Relaxed structures from a DFT study of the aqueous cleavage of the Si-O bond of SiF3-OSi(OH)3 (a cluster model of SiO2) by NH2OH (by its O); 3 further explicit waters

They can include metastable forms and fragments. Learned potentials proposed many of the starting structures.

The reactants' complex (3 F, 12 H, 1 N, 8 O and 2 Si atoms, singlet), relaxed in B3LYP-D4 in a continuum of water:
26
pbc="F F F"
O 0.843 0.54 1.602
Si 0.473 -1.033 1.494
O 0.512 -1.657 3.001
O 1.472 -1.887 0.548
O -1.059 -1.132 0.89
Si -2.365 -1.276 0.028
F -2.917 -2.766 0.117
F -3.554 -0.366 0.549
F -2.169 -1.006 -1.521
O -1.579 1.659 -0.417
N -1.108 2.125 0.845
O 0.623 1.073 -1.899
O 1.078 -1.619 -2.064
O 2.654 1.593 -0.186
H 0.1 1.22 1.346
H 0.489 -2.62 3.108
H 1.351 -1.824 -0.443
H -0.763 1.447 -0.942
H -0.958 3.137 0.763
H -1.904 2.009 1.48
H 1.424 1.32 -1.364
H 0.667 1.609 -2.706
H 0.276 -2.085 -2.347
H 0.853 -0.657 -2.117
H 3.42 1.013 -0.315
H 2.14 1.183 0.548

The products' complex (3 F, 12 H, 1 N, 8 O and 2 Si atoms, singlet), relaxed in B3LYP-D4 in a continuum of water:
26
pbc="F F F"
O 1.046 0.637 3.692
Si 0.49 0.163 2.226
O 0.617 1.48 1.256
O -1.066 -0.316 2.357
O 1.478 -1.029 1.721
Si -1.949 0.889 -1.148
F -1.172 1.298 -2.585
F -3.383 0.839 -1.918
F -2.698 0.345 0.274
O -1.003 -0.533 -0.991
N 0.094 -0.798 -1.814
O 0.907 -2.907 -0.206
O -1.472 2.279 -0.365
O 1.955 1.105 -1.155
H 1.336 -0.041 4.32
H -0.185 1.868 0.836
H -1.691 -0.159 1.621
H 1.678 -3.471 -0.378
H 0.48 -1.701 -1.457
H 0.834 -0.047 -1.698
H 1.211 -1.678 1.029
H 0.191 -3.518 0.03
H -1.01 2.922 -0.925
H -0.187 -0.885 -2.8
H 1.909 1.934 -1.655
H 1.591 1.322 -0.266

An intermediate (3 F, 12 H, 1 N, 8 O and 2 Si atoms, singlet), relaxed in B3LYP-D4 in a continuum of water:
26
pbc="F F F"
O 1.609 -1.403 -1.54
Si 0.023 -1.2 -1.817
O -0.152 0.303 -2.478
O -0.517 -2.382 -2.807
O -0.851 -1.331 -0.459
Si -1.857 -0.556 0.58
F -1.317 -1.464 1.903
F -2.465 0.495 -0.604
F -3.352 -1.171 0.786
O -1.301 0.789 1.5
N -1.288 2.088 0.984
O 0.905 2.156 -0.558
O 1.32 -1.03 2.667
O 2.459 0.142 0.502
H 2.017 -0.858 -0.816
H -1.059 0.639 -2.565
H -0.109 -2.493 -3.679
H 3.406 0.262 0.666
H -1.25 2.73 1.786
H -0.417 2.214 0.365
H 1.528 1.527 -0.119
H 0.605 1.667 -1.353
H -2.139 2.28 0.434
H 0.392 -1.237 2.435
H 1.727 -1.887 2.863
H 2.085 -0.278 1.323

An intermediate (3 F, 12 H, 1 N, 8 O and 2 Si atoms, singlet), relaxed in B3LYP-D4 in a continuum of water:
26
pbc="F F F"
O -2.419 -0.27 0.986
Si -1.626 -1.593 0.448
O -2.712 -2.287 -0.57
O -1.28 -2.645 1.666
O -0.253 -1.169 -0.288
Si 1.456 -1.271 -0.136
F 1.645 -2.267 -1.473
F 3.108 -1.144 0.138
F 1.369 -2.598 0.927
O 1.657 0.235 -1.121
N 0.594 0.641 -1.921
O -0.555 1.713 1.345
O -0.069 3.191 -0.908
O 1.289 -0.153 1.444
H -1.85 0.514 1.169
H -2.548 -3.201 -0.847
H -0.329 -2.863 1.711
H 0.639 3.849 -0.818
H 0.368 1.64 -1.713
H 0.832 0.531 -2.917
H -0.42 2.316 0.571
H -0.611 2.283 2.127
H -0.235 0.06 -1.69
H -0.817 3.673 -1.297
H 0.632 0.61 1.408
H 2.135 0.204 1.759

An intermediate (3 F, 12 H, 1 N, 8 O and 2 Si atoms, singlet), relaxed in B3LYP-D4 in a continuum of water:
26
pbc="F F F"
O 1.87 1.86 0.295
Si 0.848 1.589 -0.967
O 1.643 1.265 -2.361
O -0.003 2.978 -1.144
O -0.121 0.358 -0.542
Si 0.131 -1.433 -0.62
F -1.431 -1.605 -1.242
F 0.382 -3.116 -0.678
F 0.781 -1.296 -2.201
O 1.883 -1.19 -0.087
N 2.092 -0.761 1.219
O -2.547 0.974 -0.116
O -2.67 -0.495 1.853
O -0.404 -1.554 1.058
H 2.582 2.511 0.205
H 1.587 0.318 -2.6
H -0.525 3.1 -1.952
H -3.368 -1.165 1.784
H 1.247 -0.997 1.781
H 2.92 -1.229 1.61
H -2.602 1.917 0.119
H -1.553 0.759 -0.345
H 2.229 0.271 1.22
H -2.725 0.385 0.771
H -1.808 -0.962 1.605
H -0.436 -2.483 1.333

An intermediate (3 F, 12 H, 1 N, 8 O and 2 Si atoms, singlet), relaxed in B3LYP-D4 in a continuum of water:
26
pbc="F F F"
O -2.659 0.264 1.766
Si -1.782 0.859 0.519
O -1.801 2.478 0.459
O -2.39 0.186 -0.828
O -0.18 0.425 0.722
Si 1.464 1.364 -0.043
F 2.836 2.045 -0.714
F 0.542 1.576 -1.437
F 2.211 0.949 1.393
O 1.925 -0.296 -0.586
N 1.458 -0.779 -1.804
O -0.954 -2.106 -1.217
O 0.812 2.832 0.585
O 0.081 -2.132 1.356
H -2.481 0.596 2.659
H -0.87 2.845 0.492
H -2 -0.687 -1.082
H -0.695 -2.391 -0.313
H 2.159 -1.429 -2.183
H 1.31 -0.016 -2.482
H -0.002 -0.519 1.008
H -1.237 -2.904 -1.69
H 1.09 3.015 1.494
H 0.549 -1.296 -1.68
H 0.99 -2.464 1.44
H -0.375 -2.413 2.166
